Relaxed point defects in ScAl3N4 (Cm)

Each is one defect in a periodic cell, named by the atoms that it adds and removes. Nearby atoms may have rearranged, and its site needn't be the most stable one. Unless it was free, the lattice is the bulk crystal's, which may come from another functional.

C in place of one N atom (Al60CN79Sc20, charge -1), relaxed in r2SCAN:
160
Lattice="-0.3753 -8.0133 -9.7952 0.3753 -8.0133 9.7952 -11.5636 -6.4107 0.012" pbc="T T T"
Sc -0.385 -8.014 -9.762
N -6.104 -11.232 -8.563
N -3.497 -9.656 -8.399
Al -4.409 -11.23 -7.762
Al -10.199 -12.817 -7.743
Al -7.541 -11.224 -7.39
Al -1.777 -9.632 -7.404
N -7.425 -12.825 -6.379
N -1.634 -11.262 -6.406
N -7.438 -9.624 -6.379
C -1.754 -8.014 -6.374
N -10.658 -16.037 -5.885
N -10.661 -12.813 -5.887
N -4.893 -11.217 -5.902
N -4.952 -8.014 -5.893
Al -11.585 -17.63 -5.389
Al -11.642 -14.425 -5.377
Al -5.8 -12.818 -5.384
Al -11.587 -11.22 -5.39
Al -5.817 -9.62 -5.382
Sc -8.85 -16.023 -4.877
Sc -8.853 -12.827 -4.881
Sc -3.054 -11.196 -4.91
Sc -8.857 -9.618 -4.882
Sc -3.143 -8.014 -4.849
N -8.781 -17.63 -3.657
N -3.012 -12.809 -3.688
N -8.791 -11.219 -3.664
N -8.799 -8.012 -3.661
N -8.778 -14.424 -3.65
N -3.015 -9.643 -3.638
N -3.017 -6.385 -3.638
N -6.162 -16.027 -3.451
N -0.377 -11.215 -3.456
N -0.381 -4.813 -3.458
N -6.163 -12.818 -3.45
N -6.174 -9.618 -3.439
N -0.363 -8.014 -3.41
N -6.177 -6.409 -3.44
Al -1.325 -12.81 -2.87
Al -7.106 -11.221 -2.852
Al -1.322 -9.609 -2.861
Al -1.324 -6.42 -2.861
Al -1.329 -3.217 -2.872
Al -7.09 -14.423 -2.844
Al -7.11 -8.014 -2.848
Al -10.226 -17.625 -2.493
Al -4.447 -16.026 -2.509
Al -10.221 -14.425 -2.482
Al -4.446 -12.816 -2.508
Al -10.232 -11.223 -2.494
Al -4.455 -9.623 -2.49
Al -10.242 -8.013 -2.488
Al -4.457 -6.403 -2.489
N -10.119 -19.227 -1.481
N -10.101 -16.03 -1.47
N -4.344 -14.423 -1.507
N -10.108 -12.819 -1.473
N -4.352 -11.225 -1.478
N -10.128 -9.619 -1.485
N -4.355 -8.013 -1.479
N -4.357 -4.801 -1.477
N -7.569 -17.632 -0.987
N -1.819 -16.028 -1.009
N -7.566 -14.423 -0.984
N -1.814 -12.81 -1.019
N -7.592 -11.216 -0.996
N -1.81 -9.613 -0.996
N -7.606 -8.013 -0.993
N -1.81 -6.414 -0.995
N -1.82 -3.218 -1.021
Al -8.5 -19.227 -0.475
Al -8.479 -16.028 -0.472
Al -2.724 -14.414 -0.504
Al -8.49 -12.824 -0.475
Al -2.724 -11.213 -0.491
Al -8.512 -9.619 -0.479
Al -2.726 -8.014 -0.486
Al -8.523 -6.411 -0.476
Al -2.728 -4.815 -0.49
Sc -11.554 -19.216 0.008
Sc -5.737 -17.626 0.03
Sc -11.546 -16.021 0.007
Sc -5.733 -14.427 0.031
Sc -11.547 -12.828 0.01
Sc -5.775 -11.214 0.013
Sc -5.782 -8.013 0.011
Sc -5.785 -4.812 0.012
Sc 0.001 -3.22 -0.007
N -11.496 -20.804 1.219
N -11.489 -17.611 1.23
N -5.683 -16.027 1.245
N -11.488 -14.426 1.236
N -5.727 -12.808 1.234
N -11.494 -11.234 1.229
N -5.719 -9.611 1.234
N -11.495 -8.046 1.22
N -5.722 -6.415 1.232
N -3.122 -14.387 1.397
N -3.093 -11.206 1.442
N -3.091 -8.013 1.45
N -3.094 -4.822 1.443
N -8.873 -19.23 1.454
N -8.855 -16.025 1.458
N -8.868 -12.821 1.455
N -8.87 -9.622 1.455
N -8.881 -6.412 1.457
Al -9.802 -17.624 2.048
Al -9.798 -14.426 2.049
Al -4.031 -12.812 2.034
Al -9.809 -11.223 2.047
Al -4.028 -9.613 2.041
Al -4.031 -6.414 2.04
Al -3.955 -16.028 2.077
Al -9.822 -8.02 2.054
Al -7.13 -16.027 2.409
Al -1.401 -14.409 2.391
Al -7.16 -12.817 2.407
Al -1.37 -11.199 2.387
Al -7.159 -9.614 2.407
Al -1.369 -8.013 2.392
Al -7.165 -6.412 2.404
Al -1.373 -4.827 2.388
N -7.062 -14.416 3.417
N -1.261 -12.778 3.387
N -7.048 -11.215 3.419
N -1.266 -9.604 3.405
N -7.049 -8.012 3.416
N -1.263 -6.421 3.406
N -10.295 -17.622 3.902
N -10.295 -14.424 3.903
N -4.518 -12.825 3.894
N -10.289 -11.226 3.903
N -4.516 -9.616 3.897
N -4.515 -6.411 3.897
Al -11.208 -16.025 4.416
Al -5.441 -14.423 4.414
Al -11.206 -12.822 4.417
Al -5.422 -11.223 4.414
Al -5.428 -8.013 4.412
Sc -8.48 -14.423 4.914
Sc -2.679 -12.845 4.886
Sc -8.472 -11.215 4.916
Sc -2.691 -9.621 4.9
Sc -2.69 -6.405 4.899
N -8.424 -12.821 6.134
N -2.642 -11.231 6.108
N -2.632 -8.013 6.113
N -5.794 -11.224 6.346
N -0.016 -9.619 6.338
N -0.014 -6.408 6.34
Al -6.736 -12.821 6.946
Al -6.717 -9.615 6.95
Al -0.948 -8.014 6.937
Al -9.863 -12.82 7.31
Al -4.075 -11.224 7.288
N -9.773 -14.424 8.323
N -3.972 -9.616 8.288
N -7.23 -12.825 8.799
Al -2.352 -9.627 9.291

C in place of one N atom (Al60CN79Sc20, charge +1), relaxed in r2SCAN:
160
Lattice="-0.3753 -8.0133 -9.7952 0.3753 -8.0133 9.7952 -11.5636 -6.4107 0.012" pbc="T T T"
Sc -0.384 -8.013 -9.753
N -6.113 -11.236 -8.583
N -3.51 -9.657 -8.388
Al -4.437 -11.252 -7.766
Al -10.159 -12.816 -7.714
Al -1.834 -9.765 -7.462
Al -7.532 -11.214 -7.395
C -1.491 -8.013 -6.595
N -7.424 -12.819 -6.389
N -1.65 -11.268 -6.38
N -7.403 -9.608 -6.383
N -10.634 -16.042 -5.863
N -10.636 -12.807 -5.864
N -4.889 -11.224 -5.906
N -4.803 -8.013 -5.893
Al -11.581 -17.641 -5.369
Al -5.801 -12.826 -5.391
Al -11.578 -11.206 -5.37
Al -5.774 -9.605 -5.386
Al -11.458 -14.425 -5.29
Sc -8.803 -16.04 -4.859
Sc -8.807 -12.808 -4.861
Sc -3.078 -11.22 -4.89
Sc -8.84 -9.603 -4.888
Sc -2.927 -8.012 -4.939
N -8.794 -17.646 -3.653
N -8.802 -14.423 -3.661
N -3.016 -12.817 -3.675
N -8.791 -11.197 -3.66
N -3.005 -9.575 -3.698
N -8.802 -8.007 -3.658
N -3.006 -6.45 -3.697
N -6.187 -16.031 -3.46
N -6.184 -12.817 -3.46
N -0.393 -11.22 -3.454
N -6.162 -9.607 -3.456
N -6.164 -6.414 -3.456
N -0.39 -4.809 -3.454
N -0.382 -8.014 -3.437
Al -1.326 -12.826 -2.865
Al -7.101 -11.205 -2.853
Al -1.319 -9.622 -2.853
Al -7.108 -8.01 -2.856
Al -1.318 -6.406 -2.852
Al -1.322 -3.203 -2.863
Al -7.107 -14.424 -2.847
Al -10.236 -17.632 -2.489
Al -4.469 -16.027 -2.515
Al -10.218 -14.423 -2.468
Al -4.466 -12.818 -2.513
Al -10.232 -11.216 -2.492
Al -4.45 -9.599 -2.513
Al -10.243 -8.009 -2.489
Al -4.452 -6.425 -2.512
N -10.135 -19.235 -1.473
N -10.129 -16.031 -1.476
N -4.36 -14.422 -1.505
N -10.127 -12.816 -1.477
N -4.343 -11.211 -1.509
N -10.138 -9.614 -1.475
N -4.344 -8.012 -1.489
N -4.34 -4.817 -1.504
N -7.595 -17.634 -0.99
N -1.812 -16.027 -0.991
N -7.6 -14.425 -0.995
N -1.806 -12.82 -1.004
N -7.599 -11.211 -0.999
N -1.812 -9.616 -1.011
N -7.604 -8.009 -0.999
N -1.809 -6.413 -1.01
N -1.803 -3.208 -1.002
Al -8.505 -19.236 -0.479
Al -8.504 -16.031 -0.476
Al -2.741 -14.416 -0.518
Al -8.502 -12.817 -0.475
Al -2.727 -11.215 -0.497
Al -8.51 -9.613 -0.483
Al -2.724 -8.014 -0.49
Al -8.52 -6.413 -0.476
Al -2.725 -4.814 -0.494
Sc -11.552 -19.233 0.013
Sc -5.77 -17.632 0.01
Sc -11.555 -16.025 0.015
Sc -5.774 -14.42 0.01
Sc -11.552 -12.822 0.017
Sc -5.775 -11.207 -0.008
Sc -11.55 -9.613 0.016
Sc -5.778 -8.014 0.003
Sc -5.779 -4.821 -0.01
N -11.507 -17.636 1.229
N -5.707 -16.026 1.23
N -11.502 -14.425 1.233
N -5.738 -12.804 1.216
N -11.506 -11.211 1.23
N -5.723 -9.615 1.222
N -5.723 -6.413 1.221
N -11.503 -20.83 1.289
N -11.504 -8.015 1.293
N -3.134 -14.384 1.408
N -3.099 -11.207 1.436
N -3.093 -8.015 1.44
N -3.098 -4.821 1.438
N -8.884 -19.231 1.458
N -8.875 -16.029 1.456
N -8.88 -12.822 1.457
N -8.885 -9.616 1.453
N -8.888 -6.411 1.465
Al -9.816 -17.623 2.048
Al -4.017 -16.026 2.029
Al -9.812 -14.426 2.047
Al -4.063 -12.789 2.031
Al -4.036 -9.609 2.037
Al -4.035 -6.421 2.036
Al -9.814 -11.225 2.052
Al -9.782 -8.018 2.082
Al -1.457 -14.274 2.332
Al -7.155 -16.025 2.394
Al -7.162 -12.821 2.402
Al -1.386 -11.182 2.388
Al -7.157 -9.622 2.399
Al -1.379 -8.014 2.393
Al -7.153 -6.41 2.401
Al -1.384 -4.844 2.391
N -7.026 -14.43 3.411
N -1.273 -12.771 3.415
N -7.057 -11.219 3.416
N -1.266 -9.604 3.408
N -7.05 -8.016 3.403
N -1.266 -6.424 3.408
N -10.294 -17.626 3.904
N -10.29 -14.425 3.903
N -4.514 -12.815 3.891
N -10.3 -11.223 3.905
N -4.517 -9.618 3.894
N -4.516 -6.414 3.892
Al -11.207 -16.022 4.419
Al -5.4 -14.433 4.409
Al -11.207 -12.829 4.42
Al -5.434 -11.216 4.412
Al -5.427 -8.016 4.404
Sc -8.464 -14.426 4.905
Sc -2.703 -12.819 4.905
Sc -8.479 -11.229 4.917
Sc -2.693 -9.617 4.902
Sc -2.693 -6.413 4.901
N -8.428 -12.833 6.136
N -2.637 -11.225 6.123
N -2.64 -8.015 6.125
N -5.799 -11.227 6.344
N -0.014 -9.616 6.342
N -0.015 -6.413 6.343
Al -6.734 -12.829 6.939
Al -0.949 -8.015 6.937
Al -6.729 -9.628 6.951
Al -9.867 -12.828 7.308
Al -4.085 -11.225 7.286
N -9.787 -14.426 8.344
N -3.982 -9.618 8.29
N -7.232 -12.83 8.795
Al -2.364 -9.625 9.278

C in place of one N atom (Al60CN79Sc20, atomic moments summing to 0.7 μB), relaxed in r2SCAN:
160
Lattice="-0.3753 -8.0133 -9.7952 0.3753 -8.0133 9.7952 -11.5636 -6.4107 0.012" pbc="T T T"
Sc -0.386 -8.014 -9.763
N -6.11 -11.234 -8.573
N -3.504 -9.652 -8.387
Al -4.426 -11.24 -7.764
Al -10.192 -12.818 -7.733
Al -7.54 -11.22 -7.394
Al -1.805 -9.709 -7.438
C -1.608 -8.013 -6.457
N -7.425 -12.822 -6.384
N -1.647 -11.267 -6.391
N -7.419 -9.615 -6.382
N -10.652 -16.037 -5.873
N -10.654 -12.813 -5.874
N -4.892 -11.222 -5.903
N -4.869 -8.014 -5.897
Al -11.585 -17.635 -5.378
Al -5.803 -12.823 -5.388
Al -11.585 -11.214 -5.379
Al -5.794 -9.613 -5.385
Al -11.534 -14.425 -5.304
Sc -8.83 -16.032 -4.872
Sc -8.832 -12.816 -4.874
Sc -3.069 -11.212 -4.897
Sc -8.849 -9.611 -4.886
Sc -3.027 -8.012 -4.902
N -8.791 -17.637 -3.656
N -8.795 -14.423 -3.657
N -3.016 -12.815 -3.678
N -8.792 -11.209 -3.663
N -3.01 -9.605 -3.673
N -8.8 -8.01 -3.661
N -3.012 -6.42 -3.672
N -6.178 -16.029 -3.455
N -6.176 -12.819 -3.455
N -0.388 -11.217 -3.453
N -6.168 -9.612 -3.45
N -0.388 -4.811 -3.455
N -0.37 -8.014 -3.41
N -6.171 -6.412 -3.45
Al -1.327 -12.819 -2.865
Al -7.104 -11.213 -2.853
Al -1.322 -9.616 -2.853
Al -7.11 -8.013 -2.853
Al -1.322 -6.411 -2.853
Al -1.326 -3.209 -2.865
Al -7.103 -14.424 -2.848
Al -10.233 -17.629 -2.491
Al -4.461 -16.027 -2.511
Al -10.218 -14.424 -2.469
Al -4.459 -12.817 -2.51
Al -10.232 -11.218 -2.493
Al -4.452 -9.609 -2.503
Al -10.242 -8.011 -2.489
Al -4.455 -6.415 -2.502
N -10.128 -19.231 -1.479
N -10.117 -16.031 -1.471
N -4.356 -14.422 -1.505
N -10.118 -12.815 -1.473
N -4.349 -11.217 -1.495
N -10.132 -9.616 -1.482
N -4.351 -8.012 -1.484
N -4.35 -4.81 -1.492
N -7.586 -17.633 -0.99
N -1.821 -16.027 -1.001
N -7.589 -14.424 -0.992
N -1.814 -12.816 -1.01
N -7.595 -11.214 -0.998
N -1.815 -9.615 -1.002
N -7.605 -8.011 -0.997
N -1.814 -6.412 -1.002
N -1.815 -3.212 -1.01
Al -8.505 -19.232 -0.477
Al -8.495 -16.03 -0.474
Al -2.736 -14.416 -0.509
Al -8.498 -12.819 -0.474
Al -2.729 -11.215 -0.493
Al -8.512 -9.615 -0.481
Al -2.728 -8.013 -0.487
Al -8.522 -6.412 -0.477
Al -2.729 -4.813 -0.491
Sc -11.554 -19.225 0.01
Sc -5.76 -17.632 0.017
Sc -11.553 -16.023 0.012
Sc -5.762 -14.421 0.016
Sc -11.552 -12.824 0.013
Sc -5.776 -11.21 0.003
Sc -11.556 -9.623 0.01
Sc -5.781 -8.014 0.007
Sc -5.783 -4.817 0.001
N -11.509 -20.817 1.245
N -11.502 -17.622 1.23
N -5.707 -16.026 1.233
N -11.498 -14.425 1.234
N -5.735 -12.807 1.224
N -11.502 -11.224 1.231
N -5.723 -9.613 1.228
N -11.508 -8.032 1.246
N -5.725 -6.414 1.227
N -3.129 -14.39 1.408
N -3.099 -11.208 1.439
N -3.095 -8.014 1.445
N -3.099 -4.82 1.441
N -8.882 -19.232 1.456
N -8.869 -16.027 1.457
N -8.876 -12.822 1.457
N -8.88 -9.618 1.454
N -8.89 -6.411 1.459
Al -9.813 -17.626 2.047
Al -4.006 -16.027 2.038
Al -9.809 -14.426 2.048
Al -4.05 -12.801 2.032
Al -9.814 -11.222 2.049
Al -4.035 -9.611 2.039
Al -4.036 -6.417 2.038
Al -9.816 -8.018 2.063
Al -7.15 -16.027 2.4
Al -1.429 -14.33 2.356
Al -7.163 -12.819 2.405
Al -1.381 -11.189 2.388
Al -7.162 -9.617 2.402
Al -1.377 -8.014 2.393
Al -7.165 -6.411 2.401
Al -1.38 -4.837 2.39
N -7.043 -14.425 3.413
N -1.272 -12.771 3.404
N -7.055 -11.217 3.418
N -1.268 -9.604 3.408
N -7.05 -8.014 3.409
N -1.267 -6.424 3.408
N -10.296 -17.625 3.903
N -10.294 -14.425 3.903
N -4.518 -12.819 3.892
N -10.298 -11.223 3.905
N -4.518 -9.617 3.896
N -4.517 -6.413 3.895
Al -11.209 -16.024 4.418
Al -5.419 -14.428 4.411
Al -11.208 -12.826 4.42
Al -5.431 -11.219 4.413
Al -5.43 -8.014 4.408
Sc -8.472 -14.425 4.909
Sc -2.694 -12.826 4.899
Sc -8.478 -11.222 4.916
Sc -2.694 -9.618 4.902
Sc -2.693 -6.41 4.901
N -8.426 -12.827 6.134
N -2.641 -11.225 6.118
N -2.639 -8.014 6.12
N -5.798 -11.224 6.345
N -0.017 -9.617 6.34
N -0.016 -6.411 6.342
Al -6.736 -12.825 6.942
Al -6.727 -9.622 6.949
Al -0.951 -8.014 6.937
Al -9.865 -12.824 7.308
Al -4.083 -11.224 7.288
N -9.777 -14.425 8.33
N -3.98 -9.617 8.291
N -7.231 -12.828 8.797
Al -2.361 -9.625 9.286

Hg in place of one Al atom (Al26HgN36Sc9, charge -1), relaxed in r2SCAN:
72
Lattice="0 -9.616 0 8.8604 0 4.8886 -8.485 -4.808 4.9066" pbc="T T T"
Sc 0.012 -9.616 0.016
N 0.064 -7.996 1.212
N 0.063 -4.809 1.203
N 0.065 -1.619 1.212
Al 1.778 -7.969 1.994
Al 1.755 -4.808 2.016
Al 1.778 -1.644 1.996
Al -1.429 -7.983 2.325
Al -1.427 -1.633 2.325
Al -1.374 -4.809 2.383
N -1.576 -9.616 3.18
N 4.517 -8.021 3.375
N -1.282 -6.414 3.388
N 4.506 -4.808 3.399
N -1.281 -3.202 3.387
N 4.519 -1.595 3.374
N 1.438 -7.739 3.793
N 1.439 -1.871 3.795
N -4.527 -9.614 3.899
N 7.048 -9.615 3.89
N -4.502 -6.403 3.891
N 7.011 -6.429 3.92
N 1.232 -4.806 3.864
N -4.502 -3.213 3.891
N 7.013 -3.188 3.922
Al -5.407 -11.221 4.407
Al -5.408 -8.009 4.408
Al 6.113 -8.02 4.389
Al 0.351 -6.381 4.384
Al -5.424 -4.808 4.402
Al 6.12 -4.808 4.41
Al 0.352 -3.231 4.384
Al 6.115 -1.596 4.388
Hg 0.357 -9.612 4.463
Sc -2.694 -9.616 4.881
Sc 3.111 -8.012 4.909
Sc -2.684 -6.416 4.9
Sc 3.043 -4.81 4.866
Sc -2.684 -3.201 4.899
Sc 3.115 -1.607 4.908
N -2.632 -11.218 6.119
N -2.631 -8.015 6.12
N 3.135 -6.387 6.119
N -2.635 -4.808 6.114
N 3.135 -3.233 6.117
N 3.154 -9.618 6.155
N -5.767 -11.196 6.308
N -5.768 -8.035 6.309
N 5.716 -7.982 6.286
N -0.022 -6.411 6.342
N -5.803 -4.807 6.325
N 5.77 -4.808 6.337
N -0.023 -3.204 6.342
N 5.718 -1.636 6.284
N -0.048 -9.615 6.718
Al 4.871 -9.617 6.947
Al 4.817 -6.394 6.916
Al -0.952 -4.808 6.939
Al 4.816 -3.223 6.916
Al -0.972 -11.227 6.986
Al -0.971 -8.004 6.987
Al -4.079 -11.218 7.286
Al -4.079 -8.015 7.286
Al 1.702 -6.409 7.288
Al -4.088 -4.808 7.277
Al 1.702 -3.21 7.287
Al 1.738 -9.618 7.355
N 1.841 -11.251 8.325
N 1.84 -7.984 8.325
N 1.806 -4.808 8.306
Sc 0.376 -11.215 9.773
Sc 0.378 -8.016 9.775

Hg in place of one Al atom (Al26HgN36Sc9, charge +1, atomic moments summing to 1.5 μB), loosely relaxed in r2SCAN:
72
Lattice="0 -9.616 0 8.8604 0 4.8886 -8.485 -4.808 4.9066" pbc="T T T"
N 0.073 -8.002 1.209
N 0.062 -4.81 1.212
N 0.07 -1.61 1.21
Al 1.798 -7.976 1.933
Al 1.794 -1.636 1.936
Al 1.761 -4.808 2
Al -1.41 -7.95 2.308
Al -1.416 -1.663 2.306
Al -1.388 -4.807 2.374
N -1.478 -9.613 3.196
N 4.506 -8.02 3.385
N -1.287 -6.41 3.391
N 4.511 -4.809 3.4
N -1.287 -3.201 3.389
N 4.509 -1.6 3.384
N 1.39 -7.756 3.754
N 1.395 -1.856 3.764
N -4.502 -9.616 3.891
N -4.511 -6.405 3.885
N 7.01 -6.434 3.931
N 1.261 -4.804 3.86
N -4.511 -3.211 3.885
N 7.017 -3.185 3.933
Al -5.402 -11.223 4.403
Al -5.403 -8.009 4.402
Al 6.115 -8.028 4.394
Al 0.314 -6.35 4.4
Al -5.425 -4.808 4.389
Al 6.123 -4.809 4.415
Al 0.312 -3.261 4.404
Al 6.119 -1.59 4.39
Hg 0.38 -9.602 4.567
Sc -2.698 -9.619 4.915
Sc 3.122 -8.012 4.906
Sc -2.702 -6.412 4.901
Sc 3.081 -4.807 4.882
Sc -2.702 -3.208 4.901
Sc 3.13 -1.601 4.911
N -2.632 -11.219 6.12
N 3.119 -9.613 6.133
N -2.63 -8.019 6.12
N 3.133 -6.407 6.104
N -2.633 -4.811 6.114
N 3.132 -3.21 6.107
N -5.757 -11.195 6.311
N -5.762 -8.036 6.312
N 5.724 -8.006 6.311
N -0.019 -6.42 6.337
N -5.79 -4.807 6.322
N 5.758 -4.806 6.338
N -0.021 -3.201 6.339
N 5.719 -1.609 6.306
N -0.062 -9.623 6.7
Al 4.833 -9.614 6.93
Al 4.817 -6.395 6.921
Al -0.952 -4.811 6.938
Al 4.814 -3.22 6.921
Al -0.988 -11.251 7.006
Al -0.987 -7.983 7.007
Al -4.072 -11.214 7.294
Al -4.072 -8.021 7.292
Al 1.705 -6.411 7.29
Al -4.077 -4.81 7.279
Al 1.702 -3.208 7.29
Al 1.735 -9.619 7.38
N 1.838 -11.244 8.323
N 1.838 -7.993 8.321
N 1.806 -4.81 8.295
N -1.441 -4.808 8.791
Sc 0.376 -11.21 9.776
Sc 0.382 -8.023 9.781
Sc 0.382 -4.806 9.79

Hg in place of one Al atom (Al26HgN36Sc9, charge +3), loosely relaxed in r2SCAN:
72
Lattice="0 -9.616 0 8.8604 0 4.8886 -8.485 -4.808 4.9066" pbc="T T T"
N 0.05 -7.978 1.151
N 0.039 -4.802 1.152
N 0.052 -1.612 1.182
Al 1.761 -7.976 1.971
Al 1.729 -4.807 1.995
Al 1.773 -1.626 1.988
Al -1.398 -7.754 2.234
Al -1.41 -1.851 2.238
Al -1.408 -4.804 2.32
N 4.486 -8.013 3.371
N -1.301 -6.339 3.381
N 4.502 -4.817 3.358
N -1.302 -3.265 3.38
N 4.5 -1.619 3.365
Hg -0.229 -9.609 3.599
N -4.622 -9.607 3.794
N 1.255 -7.88 3.768
N 1.249 -4.804 3.841
N -4.533 -3.233 3.848
N 1.271 -1.727 3.794
N -4.504 -6.374 3.861
N 7.025 -3.185 3.883
Al 0.342 -6.371 4.343
Al 0.342 -3.24 4.349
Al -5.414 -11.307 4.442
Al 6.078 -8.034 4.391
Al -5.458 -4.808 4.387
Al 6.097 -4.813 4.362
Al 6.085 -1.579 4.392
Al -5.389 -7.908 4.47
Sc -2.782 -9.638 4.814
Sc 2.991 -8.019 4.826
Sc 3.062 -4.81 4.848
Sc -2.742 -3.276 4.829
Sc 3.016 -1.598 4.835
Sc -2.714 -6.384 4.853
N -2.727 -11.224 6.025
N 3.233 -9.61 6.044
N -2.649 -8.072 6.048
N -0.179 -10.093 6.094
N 3.121 -6.423 6.063
N -2.645 -4.821 6.117
N 3.114 -3.198 6.061
N -5.8 -11.204 6.299
N -5.783 -8.02 6.319
N 5.786 -7.99 6.326
N -0.024 -6.381 6.315
N -5.824 -4.803 6.307
N 5.743 -4.806 6.277
N -0.039 -3.251 6.314
N 5.776 -1.62 6.324
N 0.338 -9.181 6.533
Al 4.908 -9.608 6.815
Al 4.785 -6.386 6.884
Al -0.961 -4.816 6.924
Al 4.775 -3.229 6.88
Al -1.214 -11.597 6.981
Al -1.154 -7.666 7.017
Al -4.14 -11.217 7.278
Al -4.107 -8.033 7.28
Al 1.724 -6.391 7.262
Al -4.113 -4.813 7.269
Al 1.709 -3.206 7.253
Al 2.413 -9.587 7.64
N 1.867 -11.226 8.278
N 1.902 -7.955 8.329
N 1.788 -4.798 8.272
N -1.48 -11.244 8.761
N -1.469 -4.809 8.773
Sc 0.395 -11.191 9.701
Sc 0.418 -8.011 9.735
Sc 0.366 -4.803 9.759

Hg in place of one Al atom (Al26HgN36Sc9, atomic moments summing to 0.7 μB), loosely relaxed in r2SCAN:
72
Lattice="0 -9.616 0 8.8604 0 4.8886 -8.485 -4.808 4.9066" pbc="T T T"
N 0.07 -7.998 1.199
N 0.06 -4.809 1.206
N 0.07 -1.616 1.2
Al 1.781 -7.972 1.974
Al 1.753 -4.807 2.016
Al 1.781 -1.642 1.974
Al -1.403 -7.951 2.313
Al -1.404 -1.666 2.313
Al -1.379 -4.809 2.381
N -1.49 -9.616 3.185
N 4.514 -8.019 3.382
N -1.285 -6.41 3.395
N 4.507 -4.808 3.398
N -1.284 -3.207 3.394
N 4.515 -1.597 3.381
N 1.395 -7.753 3.781
N 1.398 -1.86 3.782
N -4.497 -9.616 3.889
N 7.044 -9.615 3.889
N -4.506 -6.404 3.892
N 7.009 -6.43 3.928
N 1.245 -4.807 3.87
N -4.505 -3.211 3.893
N 7.01 -3.185 3.928
Al -5.404 -11.221 4.404
Al -5.405 -8.01 4.405
Al 6.117 -8.024 4.393
Al 0.34 -6.365 4.395
Al -5.424 -4.808 4.4
Al 6.117 -4.807 4.413
Al 0.342 -3.249 4.394
Al 6.118 -1.592 4.392
Hg 0.421 -9.616 4.504
Sc -2.684 -9.616 4.911
Sc 3.105 -7.999 4.895
Sc -2.694 -6.409 4.904
Sc -8.472 -4.808 4.904
Sc 3.058 -4.81 4.874
Sc -2.692 -3.207 4.903
Sc 3.109 -1.62 4.896
N -2.636 -11.216 6.121
N 3.108 -9.617 6.119
N -2.636 -8.016 6.122
N 3.14 -6.397 6.115
N -2.635 -4.808 6.119
N 3.141 -3.223 6.115
N -5.766 -11.195 6.309
N -5.768 -8.035 6.309
N 5.725 -8.006 6.31
N -0.023 -6.413 6.343
N -5.801 -4.807 6.327
N 5.766 -4.808 6.34
N -0.022 -3.201 6.342
N 5.725 -1.61 6.308
N -0.075 -9.615 6.703
Al 4.819 -9.616 6.922
Al 4.818 -6.396 6.925
Al -0.951 -4.807 6.94
Al 4.819 -3.221 6.925
Al -0.981 -11.239 6.996
Al -0.981 -7.992 6.996
Al -4.081 -11.216 7.29
Al -4.082 -8.017 7.29
Al 1.705 -6.411 7.287
Al -4.087 -4.808 7.28
Al 1.705 -3.207 7.286
Al 1.72 -9.616 7.357
N 1.843 -11.242 8.318
N 1.842 -7.992 8.319
N 1.811 -4.809 8.297
Sc 0.381 -11.211 9.77
Sc 0.381 -8.021 9.772

Hg in place of one Al atom (Al26HgN36Sc9, charge +2, atomic moments summing to 0.7 μB), loosely relaxed in r2SCAN:
72
Lattice="0 -9.616 0 8.8604 0 4.8886 -8.485 -4.808 4.9066" pbc="T T T"
N 0.049 -7.978 1.15
N 0.043 -4.801 1.155
N 0.062 -1.611 1.179
Al 1.77 -7.968 1.957
Al 1.736 -4.802 1.993
Al 1.793 -1.636 1.974
Al -1.398 -7.762 2.243
Al -1.408 -1.84 2.231
Al -1.403 -4.798 2.322
N 4.48 -8.029 3.388
N -1.297 -6.335 3.382
N 4.509 -4.825 3.354
N -1.297 -3.253 3.378
N 4.503 -1.621 3.37
Hg -0.165 -9.607 3.597
N 1.29 -7.841 3.752
N 1.25 -4.795 3.84
N -4.546 -3.217 3.837
N 1.306 -1.748 3.774
N -4.48 -9.607 3.859
N -4.496 -6.376 3.863
N 7.036 -3.182 3.888
Al 0.349 -6.363 4.347
Al -5.39 -11.236 4.404
Al -5.358 -7.967 4.432
Al 6.08 -8.038 4.398
Al -5.452 -4.805 4.377
Al 6.111 -4.816 4.357
Al 0.346 -3.228 4.354
Al 6.097 -1.584 4.384
Sc 3.025 -11.196 4.834
Sc 2.997 -8.021 4.835
Sc 3.066 -4.804 4.84
Sc -2.756 -3.283 4.826
Sc -2.666 -9.672 4.906
Sc -2.708 -6.423 4.871
N -2.77 -11.304 6.066
N -0.452 -10.008 6.052
N 3.22 -9.604 6.076
N -2.626 -8.064 6.091
N 3.131 -6.41 6.063
N -2.653 -4.836 6.104
N 3.118 -3.192 6.053
N -5.814 -11.195 6.279
N -5.772 -8.027 6.3
N 5.783 -7.993 6.331
N -0.009 -6.366 6.315
N -5.812 -4.801 6.297
N 5.749 -4.801 6.277
N -0.034 -3.261 6.318
N 5.773 -1.609 6.318
N 0.246 -9.228 6.649
Al 4.88 -9.605 6.887
Al 4.794 -6.384 6.889
Al -0.967 -4.827 6.912
Al 4.779 -3.218 6.875
Al -1.196 -11.582 6.963
Al -1.058 -7.744 7.002
Al 1.713 -3.198 7.249
Al -4.166 -11.238 7.282
Al -4.097 -8.033 7.275
Al 1.733 -6.382 7.263
Al -4.106 -4.819 7.272
Al 2.076 -9.562 7.462
N 1.858 -11.205 8.268
N 1.911 -7.948 8.331
N 1.791 -4.789 8.272
N -1.474 -11.256 8.758
N -1.462 -4.807 8.77
Sc 0.396 -11.192 9.706
Sc 0.424 -8.008 9.739
Sc 0.368 -4.803 9.757
